Relaxed structures: amorphous SiO2/HfO2 with an oxide layer of 75% V and 25% Ga

Each slab has the added oxide between SiO2 below and HfO2 above. Learned potentials melted, quenched and relaxed it. DFT then relaxed only its middle, for up to 12 steps.

A slab (Ga2Hf24O114Si24V6), relaxed in r2SCAN:
170
Lattice="10.5 0 0 0 10.5 0 0 0 30" pbc="T T F"
O 4.976 3.59 5.465
O 7.311 4.863 5.516
O 5.118 6.359 5.525
O 6.064 8.851 5.577
O 5.819 0.955 5.666
O 8.28 0.032 5.797
O 0.345 1.408 5.843
O 8.697 2.614 5.771
O 3.318 1.573 5.943
Si 5.746 4.946 5.981
Si 4.845 2.131 6.216
O 3.46 8.271 6.18
Si 6.719 10.214 6.201
Si 9.296 1.217 6.347
Si 8.514 4.124 6.328
O 9.864 5.05 6.274
Si 5.002 7.804 6.254
Si 1.825 1.175 6.521
O 1.703 10.051 6.526
O 1.164 7.209 6.732
Si 2.095 8.552 7.006
Si 0.31 5.913 7.306
O 5.679 4.941 7.614
O 5.481 2.404 7.727
O 1.847 2.175 7.809
O 7.958 3.794 7.825
O 6.62 9.999 7.839
O 5.318 7.782 7.854
O 9.252 0.925 7.976
O 1.253 4.799 8.038
Si 6.4 3.652 8.298
O 9.771 6.56 8.331
O 2.117 8.838 8.605
Si 1.799 3.466 8.787
Si 5.643 9.071 8.788
O 8.858 8.914 9.005
O 4.357 10.012 9.106
Si 8.892 0.021 9.276
O 3.259 3.841 9.46
Si 9.493 7.507 9.596
Si 2.833 9.854 9.69
O 6.55 3.535 9.862
O 0.862 2.998 10.035
O 7.578 0.498 10.138
O 2.36 0.857 10.114
O 6.116 8.428 10.19
O 10.111 0.197 10.335
O 8.498 6.633 10.518
O 0.325 7.725 10.493
Si 1.646 1.994 11.067
Si 3.514 4.136 11.061
O 2.528 9.066 11.06
O 3.092 5.671 11.329
Si 6.469 3.606 11.454
Si 7.252 0.632 11.737
O 4.971 4.071 11.732
Si 1.21 8.355 11.688
O 2.738 2.925 11.818
Si 5.946 8.393 11.812
Si 10.146 0.242 11.963
O 7.464 4.73 12.045
Si 8.079 6.236 12.027
O 6.712 2.12 12.056
O 0.689 1.438 12.242
O 6.219 9.963 12.233
O 4.535 7.756 12.294
O 8.659 0.46 12.546
O 7.07 7.426 12.452
O 0.256 9.364 12.521
Si 3.344 6.68 12.596
O 1.864 7.354 12.757
O 9.335 6.211 13.065
O 0.863 4.234 13.595
O 3.57 5.863 13.962
V 10.137 5.171 14.27
Ga 2.202 5.054 14.774
O 8.985 4.181 15.096
O 6.666 6.648 15.133
O 4.913 0.038 15.326
O 0.63 5.997 15.377
O 6.795 2.369 15.545
O 2.838 3.883 15.978
O 2.831 8.762 15.982
V 6.193 0.926 16.071
O 10.212 9.628 16.181
O 7.525 10.382 16.367
V 3.643 9.938 16.614
O 2.604 0.822 16.671
V 6.817 6.83 16.684
O 8.421 7.735 16.785
Hf 8.283 3.594 16.887
V 8.874 9.386 16.966
O 5.658 8.046 17.14
Hf 3.303 2.617 17.265
O 6.628 5.052 17.267
O 9.393 1.987 17.42
O 5.226 1.424 17.46
O 9.538 4.838 17.648
O 3.826 9.624 18.423
O 1.872 2.782 18.666
O 9.19 9.854 18.722
O 4.446 3.394 18.772
Hf 0.04 1.449 18.903
O 2.011 6.085 18.864
O 10.324 7.312 18.859
O 7.194 3.091 18.982
Hf 0.301 5.097 19.123
O 4.552 6.528 19.096
O 7.053 6.834 19.058
O 1.148 10.086 19.079
O 6.45 10.259 19.13
Hf 5.735 4.926 19.221
Hf 5.395 8.374 19.194
Ga 5.758 1.592 19.318
O 10.172 3.221 19.695
V 0.051 8.687 19.697
O 4.06 1.293 20.144
Hf 2.819 10.17 20.296
O 9.186 1.23 20.444
Hf 2.914 3.093 20.5
O 9.276 5.232 20.496
Hf 3.02 6.429 20.478
Hf 7.854 10.219 20.523
O 3.838 8.441 20.627
Hf 8.416 3.201 20.663
Hf 8.076 6.754 20.7
O 4.097 4.749 20.762
O 9.168 8.545 20.824
O 1.552 4.766 20.949
O 1.319 8.327 20.865
O 1.652 1.401 20.95
O 6.77 1.514 20.983
O 6.846 4.915 20.954
O 6.645 8.438 20.973
O 5.009 3.155 22.585
O 10.26 3.151 22.584
O 5.011 6.648 22.579
O 10.259 6.653 22.58
O 5.009 10.165 22.577
O 10.257 10.164 22.576
O 2.284 3.154 22.783
O 7.535 3.15 22.773
O 7.533 6.646 22.78
O 2.281 6.651 22.777
O 7.531 10.15 22.777
O 2.282 10.155 22.773
Hf 1.166 1.403 23.068
Hf 6.416 1.401 23.066
Hf 1.168 4.9 23.071
Hf 6.416 4.897 23.071
Hf 1.169 8.403 23.064
Hf 6.422 8.399 23.067
Hf 8.999 3.148 24.166
Hf 3.752 3.152 24.171
Hf 9.004 6.647 24.165
Hf 3.754 6.651 24.162
Hf 3.753 10.155 24.161
Hf 9.004 10.152 24.162
O 5.042 1.403 24.539
O 10.291 1.4 24.541
O 5.044 4.902 24.543
O 10.291 4.902 24.539
O 5.046 8.404 24.532
O 10.296 8.404 24.533
O 2.6 1.4 24.595
O 7.849 1.401 24.591
O 2.603 4.904 24.597
O 7.852 4.896 24.596
O 2.607 8.403 24.585
O 7.857 8.398 24.591

A slab (Ga2Hf24O114Si24V6), relaxed in r2SCAN:
170
Lattice="10.5 0 0 0 10.5 0 0 0 31" pbc="T T F"
O 4.485 0.013 5.421
O 4.401 7.62 5.484
O 4.502 2.638 5.968
Si 3.951 9.093 6.02
O 2.312 8.982 6.061
O 3.802 5.15 6.163
Si 5.057 1.201 6.418
O 6.688 1.162 6.583
O 2.048 3.235 6.795
Si 3.596 3.694 6.812
Si 4.222 6.594 6.764
O 0.42 6.954 7.198
Si 1.615 8.083 7.27
O 10.227 4.294 7.421
O 8.996 0.065 7.47
O 5.656 6.439 7.507
O 4.698 9.013 7.484
O 8.428 6.353 7.696
O 2.917 7.122 7.679
Si 7.608 0.792 7.899
O 4.47 0.941 7.935
Si 0.862 3.185 7.896
Si 9.959 5.845 7.937
O 0.477 1.61 8.079
O 0.916 9.347 8.071
Si 10.395 0.1 8.332
O 4.059 3.789 8.359
Si 6.963 6.134 8.399
Si 5.059 10.08 8.632
O 6.933 4.547 8.69
O 8.03 2.126 8.771
O 6.671 10.283 8.798
O 1.39 3.783 9.322
Si 7.129 3.229 9.612
O 10.181 5.708 9.562
O 6.867 7.178 9.664
Si 4.181 3.072 9.816
O 5.698 2.531 9.887
O 4.324 9.525 9.928
O 10.172 10.483 9.895
O 3.359 1.734 10.363
Si 0.48 4.577 10.435
O 3.871 4.304 10.806
O 8.184 9.276 10.939
O 10.164 3.317 11.051
O 7.617 3.686 11.084
O 3.9 6.999 11.146
Si 7.252 7.95 11.067
Si 4.294 8.571 11.23
Si 9.545 10.031 11.293
O 1.181 5.375 11.645
Si 2.834 1.027 11.715
O 5.834 8.526 11.736
O 1.273 1.337 11.825
Si 4.271 5.508 11.802
O 8.136 6.958 11.916
O 2.927 9.506 11.875
O 9.23 0.942 12.039
Si 10.344 2.114 12.116
O 0.175 9.178 12.113
O 5.816 5.286 12.192
Si 7.022 4.204 12.513
Si 1.56 8.998 12.941
O 3.622 1.339 13.044
O 3.329 5.38 13.097
Si 1.765 5.799 13.117
O 1.736 7.429 13.242
O 6.435 2.865 13.316
O 8.091 4.839 13.502
O 10.285 2.735 13.572
Ga 8.425 6.616 13.638
O 1.762 10.058 14.114
O 1.071 4.935 14.273
O 4.883 9.053 14.506
O 7.353 7.845 14.653
Si 0.413 3.544 14.829
O 9.711 7.022 14.836
Hf 2.828 1.081 14.916
V 6.194 2.547 15.025
O 5.022 6.434 15.104
O 4.584 2.283 15.338
O 1.568 2.508 15.38
V 5.74 8.009 15.366
O 7.048 1.277 15.773
O 9.727 3.84 15.865
O 6.721 3.972 15.871
Hf 8.789 7.654 16.411
Ga 5.542 5.385 16.504
O 3.325 10.445 16.471
O 2.098 8.03 16.557
O 6.961 9.068 16.81
O 7.09 6.359 16.957
O 4.853 7.986 17.106
O 9.788 9.262 17.076
V 3.279 8.867 17.171
Hf 8.472 4.443 17.259
O 9.586 6.123 17.599
Hf 6.93 0.626 17.734
O 4.86 4.388 17.81
O 1.793 4.194 18.249
O 7.206 2.67 18.295
V 6.473 8.031 18.368
O 5.198 1.056 18.526
O 9.68 3.421 18.548
O 0.808 0.392 18.66
V 10.141 9.615 18.75
O 8.464 0.051 18.855
O 2.994 2.077 18.915
O 8.091 7.847 18.905
O 3.205 9.165 18.934
O 2.933 6.509 18.975
Hf 0.95 2.435 19.136
Hf 5.048 3.013 19.144
O 0.235 8.107 19.182
O 7.738 5.203 19.266
O 6.157 9.453 19.277
O 5.473 6.962 19.369
V 2.381 5.062 19.533
Hf 9.543 6.284 19.721
Hf 3.515 0.429 19.899
Hf 8.341 3.071 20.127
O 0.881 5.54 20.319
O 3.954 4.472 20.388
Hf 3.694 7.789 20.532
O 10.04 1.968 20.581
O 6.36 3.643 20.725
O 7.338 1.297 20.842
Hf 6.322 5.731 20.81
O 9.638 9.596 20.85
Hf 7.703 9.73 20.767
O 1.773 3.169 20.907
O 9.172 4.669 21.129
O 2.016 0.384 21.234
O 4.509 1.823 21.193
O 7.286 7.643 21.379
O 2.023 7.703 21.383
O 4.264 9.598 21.412
O 9.8 7.032 21.682
O 4.54 6.721 22.015
Hf 0.731 1.766 22.211
Hf 3.43 3.489 22.261
Hf 6.157 1.781 22.511
Hf 0.373 5.329 22.486
Hf 0.346 8.688 22.461
O 6.915 5.417 22.678
O 6.98 10.196 22.686
O 2.435 5.066 22.83
O 0.028 3.4 23.112
Hf 8.201 7.019 23.147
Hf 3.339 10.475 23.065
O 10.487 0.232 23.208
O 2.586 1.904 23.238
O 5.22 3.527 23.34
O 8.008 2.107 23.403
O 2.053 9.03 23.369
O 0.967 6.941 23.617
Hf 3.058 7.099 23.621
O 9.143 8.698 23.764
O 5.055 0.718 23.889
O 9.264 5.441 23.853
Hf 8.777 0.356 24.323
O 4.175 8.832 24.321
Hf 6.094 9.283 24.303
Hf 5.862 5.241 24.363
Hf 8.901 3.483 24.538
O 6.66 7.311 24.473
O 4.108 5.972 24.865
O 7.247 4.242 25.337
O 9.499 1.828 25.442
O 7.334 10.164 25.493

A slab (Ga2Hf24O114Si24V6), relaxed in r2SCAN:
170
Lattice="10.5 0 0 0 10.5 0 0 0 30" pbc="T T F"
O 0.985 2.749 5.373
O 1.237 5.369 5.5
O 4.037 5.784 5.571
O 2.121 0.061 5.747
O 10.129 0.573 5.748
O 2.299 7.861 5.725
O 9.185 4.072 5.956
Si 2.515 6.272 6.048
Si 1.067 1.28 6.082
O 7.373 2.01 6.135
Si 0.334 4.105 6.07
O 6.572 4.59 6.059
O 6.233 7.219 6.119
O 8.583 8.67 6.053
Si 5.492 5.781 6.385
Si 7.741 3.559 6.587
Si 1.964 9.177 6.622
O 6.373 9.893 6.592
Si 9.562 9.841 6.661
Si 7.108 8.425 6.751
Si 7.122 0.737 7.15
O 0.416 9.106 7.172
O 8.574 0.166 7.677
O 1.441 1.63 7.651
O 0.587 4.054 7.671
O 2.531 6.176 7.666
O 5.068 5.57 7.945
O 2.905 9.26 7.948
O 7.752 3.458 8.242
O 3.155 3.699 8.216
O 7.347 8.009 8.311
O 6.284 1.317 8.407
Si 1.657 3.068 8.388
Si 3.575 5.255 8.5
Si 6.907 2.587 9.311
Si 2.84 8.811 9.517
Si 7.822 7.674 9.803
O 1.226 2.958 9.924
O 1.524 7.923 9.9
O 7.592 6.076 9.973
O 4.097 7.896 10.033
O 9.395 8.004 10.029
O 6.097 3.772 10.118
O 3.384 5.411 10.072
O 7.814 1.9 10.43
O 2.914 10.147 10.447
O 6.947 8.618 10.809
Si 6.703 5.096 10.909
Si 0.247 8.198 10.893
Si 4.055 6.575 10.968
O 0.485 9.788 11.256
O 5.486 6.045 11.431
Si 0.955 2.739 11.482
Si 1.9 10.449 11.669
Si 8.555 1.504 11.794
O 9.953 2.293 11.812
O 8.623 10.391 11.813
O 1.895 1.527 11.988
O 7.565 4.67 12.192
O 0.273 7.27 12.23
Si 7.533 9.247 12.191
O 1.313 4.119 12.28
O 3.105 6.606 12.303
O 8.165 8.018 12.973
V 2.505 5.139 13.072
O 2.295 9.718 13.058
O 6.443 10.024 13.135
O 7.768 1.858 13.168
O 3.874 4.126 13.293
O 5.177 1.802 13.438
Ga 9.652 7.346 13.687
Si 6.535 1.003 13.814
Ga 7.315 5.087 13.909
Si 4.799 3.147 14.274
O 6.306 6.636 14.414
O 1.949 5.587 14.532
Si 1.646 9.439 14.489
O 9.027 5.715 14.639
O 0.077 8.905 14.604
O 6.132 3.932 14.692
O 2.567 8.146 14.98
O 6.749 0.946 15.428
O 3.822 2.624 15.445
O 1.838 0.212 15.457
O 8.445 8.074 15.659
V 6.801 7.345 15.834
O 9.436 0.625 15.926
V 2.256 6.963 16.174
V 9.499 9.467 16.276
O 0.605 6.678 16.363
O 3.591 5.857 16.511
O 5.575 8.319 16.468
Hf 2.924 1.35 16.623
Hf 9.32 5.662 16.791
O 7.259 6.086 16.912
Hf 7.825 1.192 17.049
O 4.245 0.08 17.126
O 7.637 3.304 17.059
O 4.946 3.958 17.409
O 0.204 9.232 17.358
O 2.261 3.466 17.505
O 2.595 8.085 17.541
O 8.085 9.694 17.533
O 10.136 4.108 17.587
V 3.269 4.76 17.909
Hf 4.386 8.869 18.087
V 6.364 3.482 18.168
O 9.374 6.961 18.359
O 1.981 1.292 18.514
O 2.01 5.926 18.525
O 6.264 1.735 18.551
O 9.319 1.548 18.686
Hf 0.514 2.768 18.809
O 5.836 7.568 18.965
Hf 0.749 7.928 19.026
Hf 7.913 8.155 19.258
O 6.666 4.484 19.501
O 3.958 4.729 19.545
O 4.458 10.002 19.735
O 1.99 9.213 19.817
O 9.703 9.073 19.851
O 7.306 9.883 20.117
O 1.111 3.904 20.249
Hf 2.475 0.497 20.357
Hf 9.156 0.476 20.418
Hf 5.854 0.797 20.447
Hf 5.713 6.098 20.381
Hf 2.226 5.483 20.564
O 0.559 1.345 20.746
O 0.825 6.901 20.762
O 4.073 1.73 20.922
O 7.468 7.025 20.856
O 7.617 1.742 20.963
O 3.952 6.819 20.952
O 2.314 0.474 22.558
O 5.823 0.477 22.555
O 9.325 0.477 22.551
O 2.312 5.726 22.559
O 5.822 5.731 22.555
O 9.319 5.73 22.562
O 5.82 3.002 22.748
O 9.318 3.004 22.749
O 5.827 8.254 22.746
O 2.317 2.998 22.758
O 2.327 8.251 22.755
O 9.33 8.252 22.754
Hf 0.566 1.884 23.041
Hf 4.07 1.886 23.043
Hf 7.571 1.886 23.037
Hf 0.576 7.134 23.048
Hf 4.076 7.137 23.041
Hf 7.576 7.137 23.042
Hf 2.318 4.469 24.143
Hf 5.821 4.471 24.137
Hf 9.319 4.47 24.143
Hf 2.328 9.72 24.143
Hf 5.829 9.719 24.138
Hf 9.329 9.722 24.139
O 0.571 0.508 24.512
O 4.073 0.511 24.511
O 7.58 0.511 24.506
O 0.57 5.759 24.52
O 4.069 5.761 24.509
O 7.567 5.763 24.515
O 0.564 3.317 24.57
O 4.072 3.321 24.568
O 7.568 3.32 24.566
O 0.581 8.567 24.575
O 4.082 8.569 24.57
O 7.576 8.57 24.567

A slab (Ga2Hf24O114Si24V6), relaxed in r2SCAN:
170
Lattice="10.5 0 0 0 10.5 0 0 0 30" pbc="T T F"
O 5.09 1.649 5.5
O 2.459 2.173 5.515
O 3.092 10.142 5.482
O 7.808 2.2 5.764
O 2.63 7.328 5.789
Si 3.602 1.123 5.985
O 6.095 4.151 6.026
O 10.441 2.784 6.079
O 9.418 0.23 6.243
Si 6.279 2.517 6.216
O 2.141 4.635 6.173
O 0.182 6.115 6.235
Si 3.26 8.761 6.332
Si 1.507 3.139 6.412
Si 9.194 1.832 6.541
Si 1.749 6.162 6.565
O 4.846 8.746 6.556
O 8.343 5.433 6.672
O 9.32 8.074 6.799
Si 6.777 5.261 7.016
O 6.265 6.781 6.972
O 7.219 9.412 7.094
Si 9.443 6.507 7.171
Si 8.832 9.543 7.195
Si 6.088 8.315 7.462
O 3.617 1.126 7.616
O 6.202 2.205 7.815
O 2.619 8.9 7.81
O 1.699 2.822 8.007
O 8.988 1.961 8.166
O 1.749 6.509 8.172
O 6.53 4.688 8.516
Si 3.077 2.262 8.643
O 4.138 3.494 8.743
O 9.324 9.931 8.694
O 9.465 6.393 8.802
Si 5.746 3.326 8.893
Si 2.61 7.685 8.884
O 5.972 8.357 9.095
O 3.969 6.852 9.198
Si 8.778 0.857 9.314
O 7.266 0.664 9.845
O 2.909 1.614 10.113
O 0.37 4.522 10.2
Si 9.685 5.641 10.222
Si 5.199 7.346 10.176
O 2.064 8.232 10.264
O 6.125 3.329 10.459
O 9.511 1.549 10.565
O 8.343 4.845 10.592
O 6.043 6.066 10.73
O 0.489 10.077 11.015
O 5.056 0.493 11.096
Si 6.829 4.697 11.065
Si 6.628 0.543 11.324
O 10.04 6.703 11.405
Si 3.599 1.078 11.504
Si 1.731 9.185 11.497
O 4.712 8.021 11.574
Si 10.423 0.911 11.709
V 0.833 3.79 11.765
O 2.84 10.223 12.023
O 1.019 2.016 12.078
O 7.295 9.743 12.064
O 2.303 4.482 12.228
O 7.016 1.724 12.351
O 3.724 2.198 12.641
O 6.831 4.356 12.657
O 1.263 8.215 12.706
O 10.208 4.207 12.815
Si 10.373 7.384 12.827
O 9.575 0.431 12.989
O 9.13 8.324 13.205
Si 8.458 9.779 13.206
Si 6.889 2.917 13.396
O 4.426 5.626 13.548
Hf 4.624 7.53 13.526
Hf 3.585 3.889 13.744
O 0.079 6.46 14.158
O 8.252 2.801 14.285
O 5.592 2.845 14.362
O 1.74 4.299 14.734
O 6.243 8.012 14.655
O 3.347 8.342 14.734
O 7.891 10.111 14.674
O 5.571 0.317 15.161
V 0.576 5.29 15.347
O 3.11 1.001 15.599
V 4.721 1.722 15.701
V 6.609 9.35 15.655
O 10.32 1.499 15.849
V 9.079 2.696 15.783
O 3.831 3.477 15.788
O 9.784 4.294 16.025
O 4.208 6.371 16.466
Hf 1.48 0.656 16.597
O 1.27 6.064 16.677
Hf 3.479 8.115 16.717
O 7.963 2.432 16.932
O 7.623 9.024 16.946
Ga 4.164 4.706 17.104
O 5.164 9.129 17.078
O 1.657 9.289 17.241
O 5.207 1.808 17.265
O 5.795 4.482 17.966
O 1.759 1.462 18.271
O 2.986 4.451 18.518
O 6.904 7.054 18.565
Hf 6.556 2.586 18.705
O 2.864 7.453 18.674
O 7.225 0.592 18.764
Hf 1.331 5.838 18.801
Hf 6.548 9.125 18.783
O 7.887 4.169 18.892
Ga 0.923 8.837 19.002
O 0.083 7.3 19.06
V 6.607 5.592 19.262
O 10.181 10.253 19.319
O 0.067 4.513 19.364
O 4.905 8.958 19.806
O 5.014 2.762 19.875
Hf 1.223 0.983 20.097
O 4.981 5.84 20.099
Hf 8.552 0.543 20.28
O 10.017 2.075 20.383
Hf 3.65 4.012 20.354
Hf 3.801 7.53 20.424
Hf 9.122 3.931 20.475
O 1.992 9.491 20.481
O 7.562 9.342 20.619
O 7.564 2.365 20.656
O 2.29 2.538 20.748
O 7.603 5.64 20.718
O 2.363 5.852 20.699
O 0.54 0.625 22.326
O 5.789 0.619 22.338
O 0.535 4.12 22.327
O 5.785 4.114 22.34
O 0.537 7.622 22.328
O 5.786 7.61 22.34
O 3.069 0.619 22.522
O 8.317 0.617 22.532
O 3.065 4.123 22.524
O 8.312 4.114 22.54
O 3.067 7.622 22.524
O 8.315 7.616 22.535
Hf 1.951 2.37 22.805
Hf 7.2 2.365 22.827
Hf 1.95 5.871 22.808
Hf 7.2 5.865 22.826
Hf 1.952 9.371 22.808
Hf 7.204 9.366 22.822
Hf 4.535 0.618 23.919
Hf 9.793 0.618 23.917
Hf 4.534 4.119 23.92
Hf 9.792 4.115 23.919
Hf 4.534 7.618 23.92
Hf 9.79 7.617 23.918
O 0.588 2.371 24.284
O 3.388 2.37 24.335
O 5.83 2.365 24.299
O 0.587 5.869 24.285
O 3.388 5.872 24.34
O 5.831 5.863 24.299
O 8.646 5.869 24.348
O 0.586 9.373 24.283
O 3.387 9.369 24.343
O 5.83 9.367 24.289
O 8.644 9.369 24.348
O 8.645 2.364 24.352

A slab (Ga2Hf24O114Si24V6), relaxed in r2SCAN:
170
Lattice="10.5 0 0 0 10.5 0 0 0 30" pbc="T T F"
O 4.387 8.602 5.416
O 2.157 7.042 5.556
O 7.006 9.18 5.581
O 1.742 9.541 5.634
O 4.971 0.527 5.826
O 9.665 8.575 5.844
Si 2.89 8.423 5.992
Si 5.517 9.542 6.133
O 10.315 5.756 6.236
O 5.868 2.868 6.271
O 2.182 4.626 6.296
O 7.888 6.806 6.34
O 10.125 0.453 6.364
O 8.047 4.34 6.44
Si 8.16 8.385 6.415
Si 1.388 6 6.533
Si 0.329 9.527 6.454
O 3.144 2.26 6.579
Si 4.702 1.822 6.737
O 0.4 2.81 6.754
Si 8.85 5.644 6.904
Si 1.938 3.24 7.059
Si 7.188 3.207 7.162
Si 9.874 1.693 7.336
O 8.286 2.009 7.318
O 3.113 8.473 7.609
O 5.635 9.435 7.746
O 8.072 8.752 8.009
O 0.643 9.047 7.992
O 1.496 6.551 8.065
O 4.987 1.571 8.33
O 8.966 5.626 8.528
Si 1.843 8.073 8.533
O 1.97 3.516 8.643
O 6.578 3.609 8.632
O 10.328 1.296 8.82
Si 6.776 9.222 8.873
Si 5.41 2.761 9.363
O 4.3 3.876 9.587
O 7.072 0.027 9.778
O 6.252 8.037 9.798
O 9.636 7.563 9.921
Si 2.752 4.035 9.955
Si 9.033 6.066 10.037
O 2.032 8.319 10.127
Si 0.382 0.745 10.23
O 1.957 0.363 10.311
O 2.551 5.542 10.599
O 5.732 2.042 10.767
O 7.588 6.101 10.817
O 10.054 9.953 10.768
O 9.996 5.239 11.044
Si 6.668 0.786 11.149
Si 6.903 7.519 11.176
Si 9.61 8.486 11.243
Si 2.363 9.525 11.207
O 0.098 1.904 11.368
O 2.431 3.349 11.431
O 3.909 9.385 11.605
O 8.056 8.554 11.7
O 7.989 1.482 11.783
Si 2.496 4.866 12.124
O 5.727 7.628 12.252
O 6.081 10.363 12.312
O 10.364 7.569 12.366
Si 10.304 5.942 12.505
V 9.444 1.676 12.645
Si 5.115 9.099 12.639
O 1.594 9.584 12.618
O 3.817 5.066 13.006
O 1.22 5.347 12.987
O 6.836 4.063 13.172
O 9.767 0.307 13.493
O 9.094 5.588 13.511
O 9.253 3.022 13.703
Si 8.239 4.285 13.966
Ga 1.085 10.388 14.144
Hf 5.225 4.51 14.213
O 4.946 9.015 14.233
O 1.395 1.816 14.354
O 5.916 6.412 14.707
O 4.126 2.822 14.871
O 3.062 0.044 15.005
V 2.83 1.642 15.232
O 7.803 4.416 15.498
V 4.949 7.712 15.475
O 3.46 7.249 15.768
O 0.397 9.872 15.777
O 2.535 4.627 16.262
O 5.146 4.682 16.288
Hf 7.149 5.98 16.557
V 3.748 3.773 16.793
O 8.865 6.791 16.886
O 5.893 7.693 16.941
O 9.232 1.387 17.006
O 2.718 2.031 16.964
V 10.102 10.473 17.179
O 5.527 2.292 17.417
O 8.998 9.475 17.995
O 6.809 5.458 18.406
O 0.638 0.736 18.486
O 3.601 3.805 18.579
O 0.751 6.132 18.616
Hf 9.533 7.356 18.632
O 0.725 8.63 18.645
O 3.57 9.004 18.584
O 0.571 3.276 18.822
V 5.935 2.042 18.949
O 7.61 3.025 18.88
O 4.173 6.432 18.884
Hf 9.395 2.146 19.048
Hf 2.37 7.382 19.049
O 6.766 0.549 19.114
Hf 2.332 2.106 19.097
Ga 5.878 7.073 19.158
O 7.513 7.886 19.161
O 4.293 1.319 19.466
O 9.19 5.796 20.008
Hf 7.488 4.642 20.195
Hf 0.556 4.801 20.189
Hf 7.671 9.584 20.18
Hf 0.529 9.904 20.224
Hf 3.934 9.943 20.205
O 9.271 0.584 20.284
Hf 4.07 4.879 20.301
O 2.156 0.617 20.463
O 5.709 3.293 20.505
O 2.311 5.905 20.55
O 5.71 8.865 20.631
O 2.333 3.363 20.71
O 9.331 3.382 20.721
O 5.869 5.884 20.701
O 9.442 8.543 20.672
O 2.282 8.577 20.736
O 0.55 9.746 22.348
O 4.049 9.741 22.348
O 0.542 4.495 22.352
O 4.043 4.495 22.353
O 7.544 4.492 22.352
O 7.544 9.744 22.351
O 0.543 1.969 22.546
O 4.046 1.967 22.539
O 7.541 1.967 22.544
O 0.54 7.218 22.547
O 4.043 7.216 22.549
O 7.547 7.214 22.541
Hf 2.294 3.085 22.832
Hf 5.792 3.087 22.834
Hf 9.292 3.084 22.834
Hf 2.293 8.332 22.831
Hf 5.796 8.332 22.833
Hf 9.293 8.334 22.831
Hf 0.545 0.497 23.932
Hf 4.046 0.497 23.93
Hf 7.542 0.499 23.934
Hf 0.538 5.747 23.937
Hf 4.04 5.746 23.939
Hf 7.544 5.748 23.936
O 2.291 4.451 24.308
O 5.79 4.454 24.309
O 9.291 4.454 24.307
O 2.298 9.701 24.303
O 5.797 9.704 24.305
O 9.297 9.707 24.3
O 2.297 1.643 24.355
O 5.791 1.647 24.362
O 9.291 1.647 24.361
O 2.287 6.893 24.361
O 5.796 6.896 24.36
O 9.289 6.899 24.367
